Relaxed point defects in KSc2CuS4 (Cmcm)

Each is one defect in a periodic cell, named by the atoms that it adds and removes. Nearby atoms may have rearranged, and its site needn't be the most stable one. Unless it was free, the lattice is the bulk crystal's, which may come from another functional.

K in place of one Sc atom (Cu10K11S40Sc19, charge -2), relaxed in r2SCAN:
80
Lattice="-9.4529 -6.474 0 9.4529 -6.474 0 0 0 13.2112" pbc="T T T"
S 0 -12.945 0.027
Sc -3.748 -8.201 0.835
Sc 3.748 -8.201 0.833
K -0.002 -8.041 0.793
Sc -1.904 -1.691 0.817
Sc 1.903 -1.693 0.817
S -0.002 -3.355 1.375
S -3.765 -3.331 1.382
S 3.761 -3.332 1.382
S -2.095 -9.966 1.456
S 2.091 -9.963 1.452
K 0 -11.455 3.212
K -1.879 -5.038 3.24
K 1.879 -5.037 3.241
Cu -5.672 -8.596 3.306
Cu -1.876 -8.638 3.342
Cu 1.877 -8.635 3.341
Cu 5.67 -8.596 3.307
S -3.761 -7.376 3.328
S 3.762 -7.373 3.326
S -7.566 -7.342 3.309
S 7.565 -7.343 3.309
Cu -0.001 -2.127 3.295
K -5.611 -5.053 3.363
K 5.611 -5.053 3.366
S 0.001 -7.345 3.594
S -1.899 -9.907 5.246
S 1.9 -9.906 5.244
S -3.76 -3.385 5.209
S 0.001 -3.393 5.193
S 3.762 -3.384 5.21
Sc -1.883 -1.727 5.741
Sc 1.887 -1.726 5.742
Sc 0.003 -8.256 5.818
Sc -3.761 -8.23 5.754
Sc 3.766 -8.231 5.752
S -5.661 -6.499 6.603
S 5.661 -6.5 6.6
S -0.001 -0.028 6.602
S -1.913 -6.498 6.675
S 1.91 -6.497 6.674
Sc -0.005 -4.768 7.441
Sc -1.897 -11.253 7.482
Sc 1.889 -11.252 7.481
Sc -3.784 -4.764 7.455
Sc 3.78 -4.765 7.454
S -3.78 -9.581 7.996
S -0.003 -9.618 8.036
S 3.777 -9.581 7.996
S -1.889 -3.102 7.976
S 1.885 -3.105 7.976
Cu -0.001 -10.95 9.861
K -5.638 -7.935 9.884
K -1.866 -7.923 9.921
K 1.865 -7.924 9.923
K 5.638 -7.936 9.887
S -7.523 -5.654 9.887
S 7.522 -5.654 9.889
S -3.78 -5.576 9.888
S 0 -5.574 9.914
S 3.78 -5.576 9.89
Cu -5.68 -4.345 9.905
Cu -1.89 -4.327 9.893
Cu 1.89 -4.329 9.895
Cu 5.679 -4.344 9.906
K 0.001 -1.452 9.855
S 0 -9.721 11.717
S -3.737 -9.525 11.785
S 3.738 -9.525 11.785
S -1.885 -3.039 11.778
S 1.89 -3.039 11.779
Sc -1.89 -11.197 12.425
Sc 1.891 -11.198 12.424
Sc -3.815 -4.693 12.36
Sc 0.001 -4.693 12.367
Sc 3.817 -4.693 12.359
S -2.084 -6.284 13.143
S 2.083 -6.28 13.145
S -5.694 -6.49 13.185
S 5.692 -6.489 13.183

K in place of one Sc atom (Cu10K11S40Sc19, charge -1, atomic moments summing to 0.8 μB), relaxed in r2SCAN:
80
Lattice="-9.4529 -6.474 0 9.4529 -6.474 0 0 0 13.2112" pbc="T T T"
S 0 0 0.038
Sc -3.759 -8.177 0.806
Sc 3.76 -8.184 0.814
K 0.002 -8.026 0.766
Sc -1.906 -1.691 0.818
Sc 1.903 -1.7 0.815
S -0.005 -3.35 1.376
S -3.774 -3.327 1.387
S 3.773 -3.329 1.38
S -2.097 -9.953 1.454
S 2.083 -9.952 1.454
K 0.002 -11.469 3.21
K -1.878 -5.024 3.231
K 1.877 -5.021 3.231
Cu -5.658 -8.592 3.299
Cu -1.851 -8.646 3.316
Cu 1.873 -8.635 3.34
Cu 5.661 -8.595 3.316
S -3.738 -7.382 3.326
S 3.747 -7.374 3.332
S -7.559 -7.349 3.31
S 7.557 -7.347 3.314
K -5.606 -5.059 3.348
Cu -0.002 -2.125 3.3
K 5.606 -5.057 3.355
S 0 -7.362 3.595
S -1.893 -9.899 5.237
S 1.895 -9.905 5.243
S -3.768 -3.394 5.21
S -0.003 -3.399 5.193
S 3.766 -3.384 5.205
Sc -1.888 -1.74 5.748
Sc 1.88 -1.736 5.742
Sc -3.777 -8.23 5.769
Sc 3.769 -8.236 5.776
Sc -0.009 -8.244 5.872
S -5.657 -6.501 6.599
S 5.66 -6.498 6.597
S -0.002 -0.033 6.599
S -1.913 -6.499 6.673
S 1.913 -6.504 6.677
Sc 0 -4.761 7.447
Sc 3.778 -4.764 7.448
Sc -1.891 -11.272 7.463
Sc 1.904 -11.265 7.464
Sc -3.777 -4.758 7.458
S -3.767 -9.59 7.99
S 0.001 -9.637 8.044
S 3.774 -9.586 8.002
S -1.888 -3.105 7.983
S 1.89 -3.105 7.973
Cu -0.008 -10.968 9.87
K -5.639 -7.938 9.876
K -1.863 -7.919 9.919
K 1.862 -7.921 9.927
K 5.633 -7.94 9.889
S 7.519 -5.654 9.887
S -7.526 -5.646 9.897
S -3.784 -5.573 9.891
S -0.001 -5.571 9.916
S 3.781 -5.571 9.887
Cu -5.685 -4.351 9.916
Cu -1.894 -4.328 9.907
Cu 1.89 -4.327 9.892
Cu 5.682 -4.348 9.897
K 0.001 -1.46 9.854
S -0.002 -9.732 11.713
S -3.726 -9.534 11.78
S 3.73 -9.53 11.788
S -1.887 -3.031 11.782
S 1.889 -3.031 11.774
Sc -1.89 -11.209 12.429
Sc 1.889 -11.204 12.445
Sc -3.811 -4.681 12.363
Sc 0.002 -4.684 12.363
Sc 3.804 -4.683 12.355
S -2.094 -6.277 13.148
S -5.698 -6.473 13.189
S 5.692 -6.47 13.184
S 2.091 -6.276 13.151

Cu in place of one S atom (Cu11K10S39Sc20, charge +1), relaxed in r2SCAN:
80
Lattice="-9.4529 -6.474 0 9.4529 -6.474 0 0 0 13.2112" pbc="T T T"
S -5.678 -6.467 0.017
S 5.675 -6.467 0.017
S -0.001 -0.002 0.02
Sc -0.002 -8.217 0.698
Sc 3.785 -8.199 0.85
Sc -3.787 -8.2 0.851
Sc -1.897 -1.726 0.864
Sc 1.894 -1.724 0.863
S -1.875 -9.842 1.412
S 1.871 -9.841 1.412
S -3.795 -3.373 1.412
S -0.003 -3.365 1.413
S 3.789 -3.372 1.412
S -0.002 -7.3 3.19
K 0 -11.497 3.329
Cu -5.671 -8.616 3.332
Cu -1.845 -8.625 3.348
Cu 1.84 -8.625 3.348
Cu 5.67 -8.615 3.33
S -7.559 -7.362 3.324
S -3.758 -7.395 3.344
S 3.756 -7.398 3.342
S 7.559 -7.361 3.324
K -5.685 -5.015 3.343
K -1.919 -5.003 3.279
K 1.917 -5.004 3.281
K 5.682 -5.017 3.338
Cu -0.001 -2.139 3.329
S -3.785 -3.391 5.236
S 0 -3.402 5.227
S 3.788 -3.394 5.237
S -1.757 -9.776 5.373
S 1.754 -9.766 5.375
Sc 0.001 -7.82 5.569
Sc -3.774 -8.224 5.783
Sc 3.78 -8.225 5.778
Sc -1.862 -1.744 5.757
Sc 1.868 -1.746 5.755
S -5.598 -6.523 6.598
S 5.593 -6.525 6.607
S -1.873 -6.417 6.635
S 1.871 -6.413 6.633
S -0.001 -0.001 6.581
Cu 0 -10.128 6.917
Sc -2.139 -11.409 7.533
Sc 2.133 -11.413 7.537
Sc -3.72 -4.709 7.497
Sc -0.002 -4.67 7.525
Sc 3.715 -4.71 7.498
S -3.826 -9.581 8.03
S 3.821 -9.584 8.026
S -1.886 -3.038 8.049
S 1.881 -3.037 8.049
Cu -0.003 -10.803 9.267
K -1.846 -7.986 9.804
K 1.843 -7.988 9.797
S -3.755 -5.603 9.924
S -0.001 -5.585 9.931
S 3.751 -5.606 9.927
S -7.596 -5.524 9.938
S 7.593 -5.52 9.939
Cu -5.641 -4.348 9.949
Cu -1.886 -4.325 9.937
Cu 1.883 -4.324 9.937
Cu 5.636 -4.348 9.949
K -5.681 -7.897 9.989
K 5.679 -7.896 9.987
K -0.003 -1.41 9.993
S -0.001 -9.594 11.738
S -3.773 -9.57 11.838
S 3.774 -9.569 11.836
S -1.891 -3.097 11.848
S 1.89 -3.097 11.848
Sc -1.88 -11.211 12.41
Sc 1.875 -11.206 12.409
Sc -3.782 -4.749 12.385
Sc -0.002 -4.744 12.391
Sc 3.778 -4.747 12.384
S -1.894 -6.483 13.202
S 1.891 -6.482 13.204

Cu in place of one S atom (Cu11K10S39Sc20, charge +3), loosely relaxed in r2SCAN:
80
Lattice="-9.4529 -6.474 0 9.4529 -6.474 0 0 0 13.2112" pbc="T T T"
S -5.685 -6.42 0.032
S -1.891 -6.431 0.024
S 1.893 -6.433 0.025
S 5.684 -6.419 0.031
Sc -0.001 -8.133 0.752
Sc -3.808 -8.138 0.856
Sc 3.81 -8.137 0.856
Sc -1.885 -1.705 0.864
Sc 1.884 -1.706 0.865
S -1.903 -9.774 1.405
S 1.901 -9.772 1.403
S -3.785 -3.329 1.414
S -0.002 -3.337 1.421
S 3.783 -3.329 1.413
K 0.001 -11.569 2.939
Cu -5.675 -8.606 3.346
Cu 5.676 -8.605 3.348
S 0.002 -7.318 3.257
K -5.67 -5.011 3.287
K -1.908 -5 3.267
K 1.908 -4.999 3.268
K 5.671 -5.01 3.284
Cu -1.872 -8.611 3.35
Cu 1.876 -8.612 3.35
S -3.766 -7.37 3.366
S 3.768 -7.368 3.367
S -7.557 -7.348 3.363
S 7.558 -7.348 3.365
Cu 0 -2.124 3.35
S -3.802 -3.399 5.241
S 0.001 -3.394 5.24
S 3.806 -3.4 5.24
S -1.793 -9.807 5.337
S 1.795 -9.805 5.336
Sc 0.002 -7.886 5.589
Sc -1.909 -1.799 5.739
Sc 1.916 -1.799 5.739
Sc -3.775 -8.191 5.783
Sc 3.78 -8.192 5.781
Cu 0.001 -10.934 5.888
S -5.578 -6.507 6.619
S 5.572 -6.514 6.623
S -1.867 -6.47 6.677
S 1.869 -6.467 6.676
S 0.001 -12.914 6.773
Sc 2.223 -11.419 7.483
Sc 7.224 -4.947 7.48
Sc -3.68 -4.686 7.527
Sc -0.002 -4.691 7.538
Sc 3.682 -4.686 7.527
S 3.8 -9.552 8.017
S -3.802 -9.55 8.019
S -1.871 -3.02 8.055
S 1.871 -3.022 8.054
K -1.884 -7.928 9.917
K 1.887 -7.927 9.922
S -3.752 -5.567 9.935
S 0.001 -5.569 9.943
S 3.754 -5.566 9.936
S -7.53 -5.482 9.878
S 7.529 -5.481 9.877
Cu -1.88 -4.3 9.948
Cu 1.88 -4.301 9.948
K -5.673 -7.865 9.991
K 5.674 -7.864 9.99
Cu -5.603 -4.277 9.957
Cu 5.604 -4.275 9.957
K 0 -1.379 9.994
Cu 0 -11.008 10.179
S 0.002 -9.531 11.809
S -1.885 -3.056 11.85
S 1.889 -3.055 11.849
S -3.788 -9.525 11.854
S 3.794 -9.526 11.853
Sc -3.761 -4.707 12.401
Sc 0.002 -4.701 12.403
Sc 3.762 -4.705 12.401
Sc -1.942 -11.167 12.459
Sc 1.945 -11.165 12.457
S 0.002 -12.903 13.2

Cu in place of one S atom (Cu11K10S39Sc20, charge -1), relaxed in r2SCAN:
80
Lattice="-9.4529 -6.474 0 9.4529 -6.474 0 0 0 13.2112" pbc="T T T"
S 0 -12.923 0.028
S -1.894 -6.462 0.031
S 1.893 -6.455 0.026
S 5.684 -6.453 0.027
S -5.68 -6.449 0.024
Sc 0.002 -8.195 0.761
Sc -3.79 -8.186 0.871
Sc 3.786 -8.18 0.868
Sc -1.891 -1.712 0.881
Sc 1.89 -1.709 0.878
S -1.89 -9.841 1.431
S 1.89 -9.844 1.431
S -3.787 -3.369 1.422
S 0.001 -3.367 1.426
S 3.781 -3.372 1.423
K 0 -11.495 3.308
Cu -5.677 -8.608 3.339
Cu 5.675 -8.607 3.34
S 3.77 -7.371 3.347
S 7.558 -7.351 3.335
S -7.556 -7.35 3.333
S 0.002 -7.328 3.261
K -1.901 -5.001 3.313
K 1.901 -5.003 3.318
Cu 0.001 -2.125 3.337
Cu -1.875 -8.613 3.359
Cu 1.877 -8.615 3.36
S -3.77 -7.373 3.35
K -5.673 -5.008 3.356
K 5.674 -5.007 3.356
S -3.783 -3.398 5.232
S 0.004 -3.38 5.235
S 3.784 -3.396 5.235
S -1.82 -9.843 5.316
S 1.821 -9.842 5.314
Sc 0.005 -7.879 5.677
Sc -3.744 -8.177 5.834
Sc 3.747 -8.18 5.831
Sc -1.893 -1.732 5.813
Sc 1.9 -1.724 5.812
S -0.005 -12.906 6.586
S -5.592 -6.511 6.614
S 5.595 -6.525 6.619
Cu 0 -10.356 6.669
S -1.877 -6.451 6.656
S 1.875 -6.438 6.66
Sc -2.234 -11.341 7.488
Sc 2.232 -11.338 7.491
Sc -3.667 -4.73 7.459
Sc -0.008 -4.726 7.465
Sc 3.675 -4.737 7.461
S -3.872 -9.523 8.058
S 3.871 -9.523 8.057
S -1.865 -3.007 8.071
S 1.864 -3.019 8.066
Cu -0.001 -10.878 9.029
K -1.832 -8.004 9.812
K 1.834 -8.001 9.816
S -3.747 -5.601 9.941
S -0.001 -5.588 9.945
S 3.749 -5.601 9.945
S -7.615 -5.442 9.925
S 7.617 -5.441 9.927
Cu -1.882 -4.315 9.944
Cu 1.882 -4.32 9.944
K -5.709 -7.862 9.981
K 5.709 -7.861 9.983
Cu -5.623 -4.327 9.957
Cu 5.626 -4.326 9.959
K 0.003 -1.374 9.973
S -3.782 -9.532 11.844
S 0 -9.545 11.813
S 3.788 -9.537 11.844
S 1.887 -3.074 11.85
S -1.882 -3.069 11.851
Sc -1.884 -11.18 12.42
Sc 1.882 -11.175 12.421
Sc -3.767 -4.736 12.389
Sc 0 -4.738 12.39
Sc 3.777 -4.732 12.387

Cu in place of one S atom (Cu11K10S39Sc20, charge +2, atomic moments summing to 0.5 μB), loosely relaxed in r2SCAN:
80
Lattice="-9.4529 -6.474 0 9.4529 -6.474 0 0 0 13.2112" pbc="T T T"
S 0 -12.893 0.011
S -5.677 -6.437 0.035
S -1.89 -6.431 0.018
S 1.892 -6.436 0.021
S 5.679 -6.433 0.033
Sc -0.002 -8.149 0.755
Sc -3.794 -8.152 0.855
Sc 3.798 -8.152 0.853
Sc -1.881 -1.704 0.869
Sc 1.88 -1.703 0.868
S -1.893 -9.789 1.401
S 1.891 -9.787 1.401
S -3.785 -3.335 1.413
S -0.002 -3.346 1.421
S 3.783 -3.332 1.412
K -0.001 -11.531 3.07
Cu -5.674 -8.605 3.345
Cu -1.876 -8.605 3.342
Cu 1.879 -8.606 3.343
Cu 5.675 -8.605 3.345
S -7.559 -7.347 3.35
S 0.001 -7.323 3.265
K -5.675 -5.007 3.301
K -1.905 -5.003 3.282
K 1.906 -5.002 3.283
K 5.676 -5.007 3.295
Cu 0 -2.128 3.346
S -3.772 -7.362 3.353
S 3.774 -7.362 3.351
S 7.559 -7.347 3.351
S -3.789 -3.391 5.246
S 0.001 -3.389 5.244
S 3.793 -3.39 5.246
S -1.824 -9.824 5.298
S 1.824 -9.818 5.299
Sc 0.001 -7.939 5.623
Sc -3.776 -8.192 5.784
Sc 3.784 -8.193 5.78
Sc -1.891 -1.758 5.754
Sc 1.898 -1.756 5.755
Cu 0.001 -10.758 6.152
S -5.603 -6.501 6.621
S 5.599 -6.501 6.631
S -0.002 -12.935 6.679
S -1.857 -6.464 6.669
S 1.858 -6.462 6.668
Sc -2.166 -11.39 7.523
Sc 2.16 -11.388 7.529
Sc -3.696 -4.702 7.512
Sc -0.001 -4.688 7.529
Sc 3.696 -4.702 7.511
S -3.806 -9.558 8.022
S 3.804 -9.559 8.021
S 1.877 -3.03 8.049
S -1.877 -3.029 8.05
K -1.867 -7.938 9.871
K 1.87 -7.937 9.873
S -3.752 -5.578 9.935
S 0 -5.57 9.942
S 3.753 -5.578 9.936
S -7.538 -5.511 9.916
S 7.539 -5.509 9.913
Cu -1.882 -4.306 9.947
Cu 1.884 -4.307 9.947
Cu 0.001 -10.924 10.013
K -5.666 -7.877 9.984
K 5.668 -7.876 9.983
Cu -5.611 -4.296 9.955
Cu 5.612 -4.294 9.955
K 0.001 -1.381 9.983
S -3.782 -9.531 11.844
S 0.003 -9.549 11.782
S 3.787 -9.529 11.842
S -1.886 -3.061 11.849
S 1.89 -3.059 11.847
Sc -1.924 -11.177 12.434
Sc 1.928 -11.174 12.435
Sc -3.771 -4.71 12.395
Sc 0.003 -4.705 12.394
Sc 3.77 -4.709 12.392

Cu in place of one Sc atom (Cu11K10S40Sc19, charge -2), loosely relaxed in r2SCAN:
80
Lattice="-9.4529 -6.474 0 9.4529 -6.474 0 0 0 13.2112" pbc="T T T"
S 0.001 -0.015 -0.001
Sc -3.678 -8.161 0.798
Sc 3.668 -8.168 0.803
Sc -1.918 -1.701 0.79
Sc 1.921 -1.704 0.789
S -1.936 -9.879 1.391
S 1.928 -9.882 1.391
S -3.812 -3.317 1.359
S -0.001 -3.346 1.359
S 3.812 -3.323 1.361
Cu -0.002 -8.76 1.719
K -1.901 -5.007 3.193
K 1.901 -5.007 3.194
K 0 -11.514 3.309
Cu -5.668 -8.6 3.296
Cu -1.921 -8.585 3.349
Cu 5.668 -8.598 3.295
S -7.56 -7.357 3.294
S 7.561 -7.357 3.294
S -3.781 -7.339 3.31
S 3.78 -7.339 3.31
K -5.665 -5.011 3.267
K 5.665 -5.015 3.267
Cu 0 -2.134 3.288
Cu 1.912 -8.579 3.354
S -0.001 -7.284 3.472
S -1.895 -9.875 5.216
S 1.898 -9.874 5.218
S -3.776 -3.389 5.193
S -0.001 -3.398 5.186
S 3.78 -3.389 5.194
Sc -3.77 -8.21 5.742
Sc 3.779 -8.209 5.743
Sc -1.888 -1.733 5.73
Sc 1.893 -1.735 5.729
Sc 0.002 -8.203 5.765
S -5.671 -6.488 6.589
S -1.909 -6.482 6.65
S 1.907 -6.483 6.649
S 5.67 -6.488 6.59
S 0.001 -0.015 6.584
Sc -3.791 -4.755 7.449
Sc -0.005 -4.759 7.444
Sc 3.786 -4.756 7.449
Sc -1.889 -11.231 7.464
Sc 1.88 -11.229 7.465
S -3.777 -9.566 7.988
S -0.003 -9.587 8.006
S 3.774 -9.565 7.988
S -1.892 -3.091 7.97
S 1.889 -3.094 7.97
Cu 0.001 -10.836 9.907
K -5.655 -7.934 9.906
K 5.658 -7.931 9.904
S -7.551 -5.62 9.874
S -3.781 -5.583 9.879
S -0.001 -5.578 9.894
S 3.781 -5.584 9.881
S 7.551 -5.62 9.871
Cu -5.68 -4.344 9.891
Cu -1.893 -4.33 9.879
Cu 1.893 -4.334 9.879
Cu 5.68 -4.343 9.889
K -0.001 -1.455 9.894
K -1.863 -7.921 9.957
K 1.861 -7.921 9.953
S -3.755 -9.555 11.789
S 0.001 -9.62 11.792
S 3.76 -9.558 11.789
S -1.877 -3.079 11.787
S 1.879 -3.084 11.788
Sc -1.846 -11.183 12.366
Sc 1.843 -11.18 12.368
Sc -0.004 -4.812 12.403
Sc -3.767 -4.741 12.376
Sc 3.775 -4.735 12.37
S -5.696 -6.455 13.188
S 5.687 -6.464 13.193
S -1.989 -6.364 13.175
S 1.997 -6.351 13.173

Cu in place of one Sc atom (Cu11K10S40Sc19, charge -1, atomic moments summing to 0.9 μB), loosely relaxed in r2SCAN:
80
Lattice="-9.4529 -6.474 0 9.4529 -6.474 0 0 0 13.2112" pbc="T T T"
Sc -3.697 -8.133 0.761
Sc 3.696 -8.133 0.766
Sc -1.914 -1.709 0.797
Sc 1.912 -1.712 0.795
S -1.907 -9.871 1.395
S 1.903 -9.866 1.394
S -0.003 -3.355 1.36
S -3.832 -3.319 1.361
S 3.828 -3.32 1.358
Cu -0.005 -8.75 1.725
K -1.901 -4.999 3.193
K 1.903 -4.999 3.194
K 0.001 -11.537 3.336
Cu -5.66 -8.598 3.289
Cu -1.906 -8.58 3.311
Cu 1.922 -8.579 3.323
Cu 5.662 -8.599 3.295
S -7.555 -7.363 3.291
S 7.556 -7.362 3.292
S -3.767 -7.338 3.304
S 3.773 -7.334 3.306
K -5.669 -5.016 3.274
K 5.67 -5.015 3.279
Cu 0 -2.137 3.287
S 0.006 -7.31 3.476
S -1.886 -9.857 5.219
S 1.889 -9.86 5.223
S -3.781 -3.388 5.194
S 0.001 -3.402 5.183
S 3.783 -3.384 5.193
Sc -1.885 -1.738 5.732
Sc 1.887 -1.737 5.73
Sc -3.782 -8.203 5.757
Sc 3.786 -8.205 5.761
Sc -0.002 -8.209 5.857
S -5.669 -6.485 6.584
S -1.898 -6.484 6.638
S 1.9 -6.487 6.641
S 5.671 -6.485 6.581
S -0.002 -0.003 6.581
Sc -0.003 -4.746 7.447
Sc -1.895 -11.243 7.456
Sc 1.89 -11.242 7.459
Sc 3.787 -4.751 7.45
Sc -3.79 -4.749 7.452
S -3.77 -9.564 7.984
S -0.001 -9.603 8.03
S 3.767 -9.563 7.988
S -1.896 -3.088 7.973
S 1.894 -3.089 7.97
Cu -0.004 -10.848 9.942
K -5.651 -7.933 9.901
K 5.648 -7.933 9.907
S -7.553 -5.627 9.871
S -3.785 -5.581 9.878
S 0 -5.575 9.89
S 3.781 -5.583 9.878
S 7.548 -5.627 9.868
Cu -5.684 -4.344 9.889
Cu -1.896 -4.331 9.882
Cu 1.894 -4.331 9.878
Cu 5.679 -4.341 9.883
K 0 -1.462 9.89
K -1.861 -7.915 9.964
K 1.856 -7.916 9.972
S -3.751 -9.558 11.784
S -0.002 -9.634 11.817
S 3.749 -9.56 11.788
S -1.882 -3.079 11.789
S 1.884 -3.078 11.787
Sc -1.858 -11.212 12.331
Sc 1.853 -11.214 12.341
Sc 0.002 -4.802 12.388
Sc -3.772 -4.731 12.368
Sc 3.771 -4.731 12.364
S -5.694 -6.462 13.198
S 5.689 -6.463 13.194
S -1.992 -6.362 13.18
S 1.99 -6.36 13.183
S -0.003 -0.013 13.201

Sc in place of one S atom (Cu10K10S39Sc21, charge +1), relaxed in r2SCAN:
80
Lattice="-9.4529 -6.474 0 9.4529 -6.474 0 0 0 13.2112" pbc="T T T"
S 1.856 -6.35 0.034
S -1.857 -6.349 0.04
S -5.57 -6.369 0.097
S 5.569 -6.375 0.091
Sc 0.001 -8.108 0.848
Sc -3.746 -8.095 0.857
Sc 3.744 -8.093 0.854
Sc -2.053 -1.628 0.9
Sc 2.049 -1.626 0.907
S -0.002 -3.139 1.319
S -1.874 -9.775 1.45
S -3.832 -3.314 1.396
S 3.827 -3.312 1.394
S 1.872 -9.777 1.453
K -1.876 -4.988 3.193
K 1.876 -4.989 3.192
K -0.001 -11.484 3.291
Cu -5.662 -8.613 3.349
Cu 5.662 -8.614 3.348
S -7.542 -7.335 3.35
S 7.542 -7.335 3.345
K -5.669 -5.006 3.264
K 5.67 -5.005 3.262
Cu -0.001 -2.106 3.335
Cu -1.89 -8.59 3.373
Cu 1.89 -8.59 3.375
S -3.773 -7.346 3.379
S 0 -7.343 3.388
S 3.773 -7.346 3.378
S -1.877 -9.912 5.235
S 1.88 -9.911 5.235
S -3.818 -3.446 5.209
S 0.001 -3.432 5.189
S 3.82 -3.45 5.207
Sc -1.923 -1.808 5.704
Sc 1.928 -1.81 5.707
Sc -3.76 -8.266 5.78
Sc 3.765 -8.264 5.779
Sc 0.002 -8.249 5.795
S 0.001 -12.945 6.473
S -5.692 -6.576 6.684
S -1.889 -6.575 6.693
S 1.89 -6.574 6.692
S 5.691 -6.575 6.683
Sc -1.865 -11.278 7.416
Sc 1.863 -11.275 7.41
Sc -0.004 -4.853 7.43
Sc -3.84 -4.859 7.472
Sc 3.837 -4.856 7.468
S -1.97 -3.238 7.907
S 1.966 -3.239 7.907
S -3.717 -9.693 8.043
S 3.717 -9.695 8.043
S 0 -9.681 8.073
K 0.001 -1.499 9.001
K -5.593 -7.948 9.787
K 5.592 -7.946 9.789
K -1.848 -7.907 9.934
K 1.849 -7.907 9.933
S 0 -5.497 9.95
Cu 0.001 -10.911 9.988
S -3.764 -5.546 9.982
S 3.764 -5.543 9.981
Cu -5.757 -4.42 9.987
Cu 5.759 -4.422 9.987
Cu -1.898 -4.24 9.961
Cu 1.898 -4.24 9.961
S -7.635 -5.779 10.134
S 7.637 -5.778 10.127
S -1.765 -2.769 11.722
S 1.765 -2.77 11.722
Sc 0.004 -0.744 11.663
S -3.812 -9.493 11.805
S 3.816 -9.492 11.804
S 0.002 -9.616 11.896
Sc -3.783 -4.689 12.418
Sc 3.787 -4.688 12.413
Sc 0.001 -4.613 12.375
Sc -2.025 -11.108 12.504
Sc 2.029 -11.104 12.505

Sc in place of one S atom (Cu10K10S39Sc21, charge +3), loosely relaxed in r2SCAN:
80
Lattice="-9.4529 -6.474 0 9.4529 -6.474 0 0 0 13.2112" pbc="T T T"
S 1.739 -6.58 0.046
S -1.733 -6.574 0.054
Sc -0.005 -8.744 0.559
Sc -3.755 -8.331 0.907
Sc 3.754 -8.333 0.906
Sc -1.969 -1.764 0.877
Sc 1.97 -1.762 0.877
S -1.9 -10.01 1.434
S 1.893 -10.006 1.433
S -3.792 -3.466 1.441
S 3.791 -3.464 1.443
S 0 -3.651 1.517
Sc 0.005 -6.117 1.745
Cu -1.24 -8.352 3.186
Cu 1.252 -8.351 3.178
Cu -5.514 -8.6 3.295
Cu 5.514 -8.602 3.294
S -7.518 -7.439 3.279
S -3.552 -7.409 3.253
S 3.548 -7.412 3.25
S 7.518 -7.441 3.28
Cu 0 -2.153 3.267
K -0.003 -11.581 3.399
K -5.671 -5.073 3.41
K 5.67 -5.074 3.411
K -2.057 -4.917 3.745
K 2.058 -4.916 3.75
S -1.821 -9.708 5.136
S 1.822 -9.713 5.143
S 0 -3.271 5.266
S -3.861 -3.243 5.288
S 3.864 -3.24 5.289
Sc -3.695 -8.12 5.777
Sc 3.7 -8.125 5.781
Sc -1.926 -1.642 5.824
Sc 1.927 -1.641 5.823
Sc -0.001 -8.179 5.962
S -0.001 -12.877 6.539
S -5.644 -6.389 6.547
S 5.644 -6.387 6.544
S -1.875 -6.386 6.621
S 1.877 -6.391 6.62
Sc -1.9 -11.184 7.373
Sc 1.9 -11.185 7.372
Sc -0.002 -4.645 7.443
Sc -3.816 -4.673 7.484
Sc 3.817 -4.674 7.484
S 0 -9.569 8.035
S -3.727 -9.522 8.008
S 3.729 -9.521 8.01
S -1.914 -3.035 8.033
S 1.913 -3.037 8.031
Cu 0 -11.003 9.779
S -7.518 -5.657 9.831
S 7.519 -5.656 9.829
K -5.622 -7.943 9.948
K -1.878 -7.919 9.919
K 1.881 -7.92 9.92
S -3.782 -5.573 9.932
S 0.002 -5.575 9.862
S 3.785 -5.573 9.934
Cu -5.683 -4.335 9.895
Cu -1.897 -4.323 9.91
Cu 1.901 -4.32 9.91
Cu 5.686 -4.333 9.893
K 0.002 -1.464 9.947
K 5.624 -7.943 9.953
S 0.002 -9.804 11.656
S -3.711 -9.623 11.841
S 3.717 -9.626 11.84
S -1.918 -3.121 11.859
S 1.923 -3.121 11.858
Sc 0.003 -4.683 12.156
Sc -1.915 -11.413 12.321
Sc 1.917 -11.412 12.319
Sc -3.864 -4.73 12.359
Sc 3.867 -4.728 12.358
S -5.631 -6.57 13.208
S 5.632 -6.565 13.209
S 0.002 -0.159 13.201
